Relaxed surfaces of Sc3Ir4Zn (P4/mmm)

Miller indices refer to the conventional cell with roughly a = 3.2 Å, c = 12.5 Å. A slab's termination, or an adsorbate's site, needn't be the most stable one. Unless it was free, the lattice is the bulk crystal's, which may come from another functional.

A (110) slab (16 Ir, 12 Sc and 4 Zn atoms), relaxed in RPBE:
32
Lattice="4.5593 0 0 0 12.637 0 0 0 21.7389" pbc="T T F"
Sc 0 0 7.338
Sc 0 3.321 7.343
Zn 0 6.319 7.339
Sc 0 9.316 7.343
Ir 2.28 1.639 7.539
Ir 2.28 10.998 7.539
Ir 2.28 4.972 7.685
Ir 2.28 7.665 7.685
Sc 2.28 0 9.697
Ir 0 1.595 9.657
Sc 2.28 3.236 9.724
Ir 0 4.785 9.697
Ir 0 7.852 9.697
Sc 2.28 9.401 9.724
Ir 0 11.042 9.657
Zn 2.28 6.319 9.901
Zn 0 6.319 11.838
Sc 0 0 12.041
Sc 0 3.236 12.015
Ir 2.28 4.785 12.042
Ir 2.28 7.852 12.042
Sc 0 9.401 12.015
Ir 2.28 1.595 12.082
Ir 2.28 11.042 12.082
Ir 0 4.972 14.054
Ir 0 7.665 14.054
Ir 0 1.639 14.2
Ir 0 10.998 14.2
Sc 2.28 0 14.401
Sc 2.28 3.321 14.396
Zn 2.28 6.319 14.4
Sc 2.28 9.316 14.396

A (110) slab with O added as an adsorbate (32 Ir, 1 O, 24 Sc and 8 Zn atoms), relaxed in RPBE with the first 32 atoms held:
65
Lattice="9.1186 0 0 0 12.637 0 0 0 21.7389" pbc="T T F"
Sc 0 0 6.088
Sc 4.559 0 6.088
Sc 0 3.321 6.093
Sc 4.559 3.321 6.093
Zn 0 6.319 6.089
Zn 4.559 6.319 6.089
Sc 0 9.316 6.093
Sc 4.559 9.316 6.093
Ir 2.28 1.639 6.289
Ir 6.839 1.639 6.289
Ir 2.28 10.998 6.289
Ir 6.839 10.998 6.289
Ir 2.28 4.972 6.435
Ir 6.839 4.972 6.435
Ir 2.28 7.665 6.435
Ir 6.839 7.665 6.435
Sc 2.28 0 8.447
Sc 6.839 0 8.447
Ir 0 1.595 8.407
Ir 4.559 1.595 8.407
Ir 0 4.785 8.447
Ir 4.559 4.785 8.447
Ir 0 7.852 8.447
Ir 4.559 7.852 8.447
Ir 0 11.042 8.407
Ir 4.559 11.042 8.407
Sc 2.28 3.236 8.474
Sc 6.839 3.236 8.474
Sc 2.28 9.401 8.474
Sc 6.839 9.401 8.474
Zn 2.28 6.319 8.651
Zn 6.839 6.319 8.651
Zn 0.019 6.319 10.589
Zn 4.567 6.323 10.58
Ir 2.298 1.594 10.831
Ir 6.844 1.594 10.826
Sc 0.023 3.248 10.767
Sc 4.571 3.245 10.772
Ir 2.295 4.779 10.809
Ir 6.856 4.798 10.8
Ir 2.293 7.849 10.805
Ir 6.854 7.85 10.802
Sc 0.015 9.394 10.769
Sc 4.57 9.397 10.764
Ir 2.292 11.042 10.837
Ir 6.858 11.032 10.824
Sc 0.027 12.63 10.795
Sc 4.568 12.632 10.802
Ir 0.026 4.976 12.802
Ir 4.598 4.997 12.788
Ir 0.024 7.662 12.807
Ir 4.582 7.669 12.801
Ir 4.759 1.638 12.929
Ir 9.056 1.638 12.9
Ir 0.018 10.989 12.949
Ir 4.602 10.977 12.928
Zn 2.303 6.306 13.149
Sc 2.297 9.316 13.149
Sc 6.873 3.338 13.169
Zn 6.87 6.323 13.164
Sc 6.866 9.301 13.161
Sc 6.879 12.626 13.171
Sc 2.303 0.08 13.279
Sc 2.329 3.275 13.29
O 3.092 1.662 14.223

A (110) slab with O added as an adsorbate (32 Ir, 1 O, 24 Sc and 8 Zn atoms), relaxed in RPBE with the first 32 atoms held:
65
Lattice="9.1186 0 0 0 12.637 0 0 0 21.7389" pbc="T T F"
Sc 0 0 6.088
Sc 4.559 0 6.088
Sc 0 3.321 6.093
Sc 4.559 3.321 6.093
Zn 0 6.319 6.089
Zn 4.559 6.319 6.089
Sc 0 9.316 6.093
Sc 4.559 9.316 6.093
Ir 2.28 1.639 6.289
Ir 6.839 1.639 6.289
Ir 2.28 10.998 6.289
Ir 6.839 10.998 6.289
Ir 2.28 4.972 6.435
Ir 6.839 4.972 6.435
Ir 2.28 7.665 6.435
Ir 6.839 7.665 6.435
Sc 2.28 0 8.447
Sc 6.839 0 8.447
Ir 0 1.595 8.407
Ir 4.559 1.595 8.407
Ir 0 4.785 8.447
Ir 4.559 4.785 8.447
Ir 0 7.852 8.447
Ir 4.559 7.852 8.447
Ir 0 11.042 8.407
Ir 4.559 11.042 8.407
Sc 2.28 3.236 8.474
Sc 6.839 3.236 8.474
Sc 2.28 9.401 8.474
Sc 6.839 9.401 8.474
Zn 2.28 6.319 8.651
Zn 6.839 6.319 8.651
Zn 0.002 6.322 10.585
Zn 4.557 6.322 10.585
Ir 2.28 1.592 10.829
Ir 6.839 1.595 10.835
Sc 0.009 3.25 10.767
Sc 4.55 3.25 10.767
Ir 2.28 4.789 10.798
Ir 6.839 4.795 10.802
Ir 2.28 7.848 10.805
Ir 6.839 7.85 10.803
Sc 0 9.394 10.766
Sc 4.559 9.394 10.766
Ir 2.28 11.03 10.823
Ir 6.839 11.033 10.822
Sc 0.01 12.627 10.793
Sc 4.549 12.627 10.793
Ir 4.57 4.984 12.795
Ir 9.108 4.984 12.795
Ir -0.001 7.667 12.805
Ir 4.56 7.667 12.805
Ir 4.704 1.635 12.912
Ir 8.974 1.635 12.912
Ir 4.58 10.989 12.934
Ir 9.098 10.989 12.934
Zn 2.28 6.311 13.146
Sc 2.28 9.309 13.148
Sc 6.839 3.339 13.181
Zn 6.839 6.323 13.166
Sc 6.839 9.3 13.165
Sc 6.839 12.625 13.189
Sc 2.28 0.042 13.259
Sc 2.28 3.306 13.284
O 2.28 1.662 14.342
